Relaxed structures: Cmm2 V2MoO8(010) on I41/amd TiO2(112)

2 cells of V2MoO8(010) on 1 of TiO2(112), with [101] along [1-10]; the film is strained by +4.7% and −4.5% in the plane and −0.7% along its normal. The learned potential PET-MAD placed the film on the substrate, for up to three pairs of terminations. DFT then relaxed up to 6 Å on each side of the interface, with the rest of the substrate held and the rest of the film rigid, and the same atoms of each slab alone.

The interface (6 Mo, 80 O, 16 Ti and 12 V atoms), relaxed in r2SCAN+rVV10:
114
Lattice="5.3533 0 0 0 5.4594 0 0 0 60.48" pbc="T T F"
O 5.276 2.22 7.38
O 4.09 4.95 7.382
Ti 4.228 1.005 8.367
Ti 5.136 3.733 8.367
O 0.067 0.151 9.361
O 3.947 2.88 9.362
O 2.679 0.786 9.622
O 1.334 3.515 9.624
Ti 2.595 2.453 10.649
Ti 1.419 5.182 10.646
O 1.326 1.464 11.615
O 2.688 4.193 11.616
O 3.99 2.121 11.999
O 0.023 4.851 11.998
Ti 0 1.102 12.961
Ti 4.015 3.832 12.961
O 4.015 0.102 13.934
O 0 2.831 13.934
O 1.338 0.79 14.321
O 2.677 3.52 14.321
Ti 1.338 2.519 15.294
Ti 2.677 5.249 15.294
O 2.677 1.519 16.267
O 1.338 4.249 16.267
O 0 2.208 16.654
O 4.015 4.937 16.654
Ti 4.015 1.207 17.627
Ti 0 3.937 17.627
O 0 0.207 18.599
O 4.015 2.937 18.599
O 2.677 0.895 18.987
O 1.338 3.625 18.987
Ti 2.677 2.625 19.959
Ti 1.338 5.354 19.959
O 1.353 1.629 20.932
O 2.662 4.359 20.932
O 4.016 2.342 21.321
O 5.352 5.072 21.321
Ti 0.051 1.314 22.291
Ti 3.965 4.044 22.29
O 3.989 0.368 23.221
O 0.027 3.097 23.22
O 1.315 1.036 23.697
O 2.701 3.765 23.697
Ti 2.835 0.025 24.652
Ti 1.181 2.755 24.652
O 2.529 1.724 25.67
O 1.487 4.453 25.669
O 5.164 2.562 25.89
O 4.204 5.293 25.893
V 3.769 2.062 26.913
V 0.247 4.793 26.913
O 0.783 0.687 27.518
O 3.234 3.417 27.517
O 3.611 0.96 28.323
O 0.405 3.687 28.317
O 1.737 2.156 30.07
O 2.261 4.885 30.059
Mo 3.288 1.381 30.16
O 4.33 2.746 30.249
Mo 0.713 4.109 30.158
O 5.016 0.009 30.261
O 3.337 0.899 31.985
O 0.66 3.629 31.985
V 3.498 1.235 33.726
O 4.787 2.172 33.737
V 0.822 3.964 33.726
O 2.11 4.902 33.737
O 2.121 2.264 34.087
O 4.798 4.993 34.087
O 3.459 0.898 35.699
O 0.782 3.628 35.699
O 0.769 0.81 36.042
O 3.446 3.54 36.042
V 2.16 2.597 36.067
V 4.837 5.327 36.067
O 1.996 2.262 37.803
O 4.673 4.992 37.803
O 0.735 0.928 39.658
O 3.359 0.969 39.66
Mo 2.038 2.626 39.663
O 0.683 3.698 39.66
O 3.412 3.657 39.658
Mo 4.715 5.356 39.663
O 1.998 2.264 41.517
O 4.675 4.994 41.517
O 0.772 0.807 43.269
V 2.16 2.599 43.258
O 3.449 3.537 43.269
V 4.836 5.329 43.258
O 3.459 0.899 43.62
O 0.783 3.628 43.62
O 2.121 2.263 45.231
O 4.797 4.993 45.231
V 3.499 1.232 45.6
O 4.784 2.175 45.574
V 0.822 3.962 45.6
O 2.108 4.904 45.574
O 3.334 0.897 47.335
O 0.658 3.627 47.335
Mo 3.351 1.279 49.185
O 2.006 2.364 49.182
O 4.694 2.362 49.188
Mo 0.674 4.008 49.185
O 2.018 5.091 49.188
O 4.682 5.093 49.182
O 3.348 0.889 51.038
O 0.672 3.619 51.038
V 3.352 1.051 52.781
V 0.676 3.78 52.781
O 2.056 2.017 53.109
O 4.651 2.015 53.108
O 1.975 4.745 53.108
O 4.732 4.746 53.109

The strained slab of Cmm2 V2MoO8(010) alone (6 Mo, 48 O and 12 V atoms), relaxed in r2SCAN+rVV10:
66
Lattice="5.3533 0 0 0 5.4594 0 0 0 40.32" pbc="T T F"
O 4.194 1.124 6.415
O 5.175 3.855 6.418
O 1.616 1.848 6.931
O 2.398 4.577 6.935
V 2.944 0.755 7.29
V 1.071 3.484 7.292
O 3.35 0.934 9.003
O 0.66 3.66 9.006
Mo 3.405 1.345 10.846
O 4.946 2.14 10.848
Mo 0.594 4.074 10.846
O 1.678 5.419 10.84
O 2.316 2.687 10.857
O 4.405 4.872 10.859
O 3.332 0.915 12.684
O 0.656 3.644 12.684
V 3.494 1.25 14.425
O 4.782 2.188 14.436
V 0.817 3.98 14.425
O 2.106 4.917 14.436
O 2.117 2.279 14.786
O 4.793 5.009 14.786
O 3.454 0.914 16.398
O 0.778 3.643 16.398
O 0.765 0.826 16.741
O 3.441 3.555 16.741
V 2.156 2.613 16.766
V 4.833 5.343 16.766
O 1.992 2.278 18.501
O 4.668 5.008 18.501
O 0.73 0.943 20.357
O 3.355 0.984 20.358
Mo 2.034 2.642 20.362
O 0.678 3.714 20.358
O 3.407 3.673 20.357
Mo 4.71 5.372 20.362
O 1.994 2.28 22.216
O 4.67 5.009 22.216
O 0.767 0.823 23.968
V 2.155 2.615 23.957
O 3.444 3.553 23.968
V 4.832 5.345 23.957
O 3.455 0.914 24.318
O 0.778 3.644 24.318
O 2.116 2.279 25.93
O 4.793 5.008 25.93
V 3.494 1.248 26.298
O 4.78 2.19 26.273
V 0.818 3.978 26.298
O 2.103 4.92 26.273
O 3.33 0.913 28.033
O 0.653 3.643 28.033
Mo 3.346 1.294 29.884
O 2.001 2.379 29.88
O 4.69 2.377 29.887
Mo 0.67 4.024 29.884
O 2.013 5.107 29.887
O 4.678 5.109 29.88
O 3.344 0.904 31.737
O 0.667 3.634 31.737
V 3.348 1.066 33.48
V 0.671 3.796 33.48
O 2.051 2.032 33.807
O 4.647 2.031 33.806
O 1.97 4.761 33.806
O 4.728 4.762 33.807
